Relaxed structures from a DFT study of Si on C's site next to a vacancy of C in SiC (P63mc); 4H polytype, on the C site with 4 Si at 1.89 Å and the C site with 4 Si at 1.88 to 1.90 Å

They can include metastable forms, forms that only their symmetry keeps from distorting, and reference structures, such as a clean host or a free molecule. Many lattices were held, and may come from another functional. Learned potentials proposed many of the starting structures, and made any amorphous part.

A supercell with the defect (78 C and 81 Si atoms), relaxed in r2SCAN:
159
Lattice="-6.1558 10.6622 0 7.6948 -2.6655 -10.0772 -12.3116 -5.3311 0" pbc="T T T"
Si 0.032 -5.326 -10.074
Si 0.004 0.004 -10.075
Si -7.738 2.662 -10.076
Si 1.575 2.674 -10.07
Si -0.03 5.344 -10.075
Si 3.063 5.331 -10.074
Si -4.808 2.555 -9.975
Si -1.36 2.575 -9.971
Si -3.071 5.849 -9.845
C -6.134 -5.307 -8.194
C -3.041 -5.34 -8.192
C -7.699 -2.666 -8.19
C -4.61 -2.667 -8.194
C -1.521 -2.684 -8.194
C 1.504 -2.602 -8.213
C 4.658 -2.586 -8.217
C -9.278 -0.002 -8.183
C -6.188 -0.023 -8.188
C -3.077 -0.034 -8.193
C 0.001 0.001 -8.182
C 3.079 0.021 -8.191
C -10.785 2.659 -8.193
C -7.702 2.651 -8.183
C 1.532 2.667 -8.176
C -6.027 5.31 -8.185
C -0.133 5.324 -8.182
C -4.66 2.564 -8.106
C -1.508 2.583 -8.104
Si -3.072 7.175 -7.754
Si -4.604 -6.221 -7.565
Si -3.065 -3.559 -7.568
Si 0.029 -3.563 -7.565
Si -6.151 -3.542 -7.563
Si -7.727 -0.899 -7.552
Si -4.629 -0.894 -7.569
Si -1.53 -0.907 -7.557
Si 1.539 -0.864 -7.553
Si 4.629 -0.849 -7.564
Si -9.252 1.777 -7.553
Si -7.638 4.429 -7.562
Si -0.028 7.114 -7.564
Si -6.197 1.734 -7.51
Si -3.081 1.715 -7.539
Si 0.025 1.75 -7.503
Si 3.078 1.789 -7.55
Si -4.479 4.324 -7.481
Si -1.687 4.338 -7.48
Si 1.474 4.44 -7.55
C -3.079 7.061 -5.771
C -7.705 -6.22 -5.68
C -9.233 -3.554 -5.656
C -3.077 -3.551 -5.678
C -6.158 -3.549 -5.672
C -10.788 -0.891 -5.658
C -7.708 -0.892 -5.658
C -4.624 -0.87 -5.686
C -1.537 -0.894 -5.661
C 1.544 -0.896 -5.664
C -12.317 1.773 -5.671
C -9.245 1.778 -5.659
C -10.773 4.443 -5.672
C -7.683 4.438 -5.676
C -6.155 7.098 -5.672
C -6.18 1.765 -5.634
C -3.078 1.769 -5.65
C 0.017 1.758 -5.623
C -4.622 4.414 -5.615
C -1.537 4.418 -5.615
Si -6.166 -5.335 -5.062
Si -4.617 -2.64 -5.079
Si -9.222 5.329 -5.065
Si -4.608 7.976 -5.078
Si -1.553 7.982 -5.082
Si -10.767 -2.667 -5.02
Si -7.695 -2.667 -5.033
Si -1.537 -2.672 -5.042
Si -9.245 -0.001 -5.038
Si -6.167 -0.002 -5.035
Si -3.079 -0.002 -5.042
Si 0.007 -0.017 -5.024
Si 3.077 -0.002 -5.038
Si -4.625 2.644 -5.017
Si -1.533 2.646 -5.016
Si -10.781 2.669 -5.04
Si -7.705 2.668 -5.032
Si -6.154 5.324 -5.035
Si -3.08 5.317 -5.039
Si -0.005 5.33 -5.031
C -9.237 -5.331 -3.151
C -4.616 -2.605 -3.217
C -6.16 0.018 -3.156
C -3.076 0.019 -3.16
C -13.865 2.663 -3.177
C -7.703 2.683 -3.15
C -12.328 5.33 -3.182
C -9.222 5.336 -3.183
C -3.078 5.339 -3.152
C -4.614 7.989 -3.173
C -10.765 -2.662 -3.136
C -7.689 -2.664 -3.142
C -12.31 0.008 -3.147
C -9.237 0.002 -3.15
C 0.001 -0.008 -3.143
C -10.778 2.674 -3.147
C -4.618 2.669 -3.138
C -1.533 2.67 -3.139
C -6.156 5.336 -3.148
C -7.699 7.996 -3.15
Si -10.775 6.271 -2.676
Si -10.774 -4.444 -2.515
Si -7.699 -4.445 -2.514
Si -12.304 -1.769 -2.514
Si -9.224 -1.775 -2.508
Si -6.152 -1.75 -2.53
Si -3.078 -1.749 -2.535
Si -13.853 0.891 -2.523
Si -10.773 0.895 -2.517
Si -7.703 0.906 -2.53
Si -4.617 0.898 -2.521
Si -1.531 0.899 -2.523
Si -15.397 3.551 -2.529
Si -12.325 3.558 -2.53
Si -9.239 3.571 -2.519
Si -6.158 3.562 -2.517
Si -3.075 3.56 -2.519
Si -7.693 6.221 -2.514
Si -4.614 6.221 -2.52
Si -6.158 8.878 -2.52
C -6.203 -1.669 -0.652
C -3.022 -1.66 -0.658
C -10.793 -4.44 -0.622
C -12.291 -1.759 -0.623
C -9.218 -1.777 -0.612
C -13.852 0.874 -0.629
C -10.768 0.894 -0.625
C -7.721 0.927 -0.643
C -4.617 0.914 -0.626
C -1.507 0.943 -0.639
C -15.406 3.549 -0.628
C -12.349 3.506 -0.627
C -9.22 3.533 -0.623
C -6.154 3.566 -0.621
C -3.072 3.563 -0.625
C -13.919 6.216 -0.616
C -7.631 6.226 -0.615
C -4.596 6.224 -0.623
C -6.166 8.884 -0.619
Si -10.782 6.415 -0.446
Si -10.761 -2.663 -0.001
Si -13.83 -2.633 -0.004
Si -15.383 0 -0.001
Si -12.303 0.009 -0.003
Si -9.231 0.004 -0.003
Si -0.009 0.005 -0.004
Si -6.201 0.078 -0.025
Si -3.028 0.089 -0.025
Si -13.882 2.635 -0.001
Si -10.775 2.666 -0.001
Si -4.613 2.685 -0.001
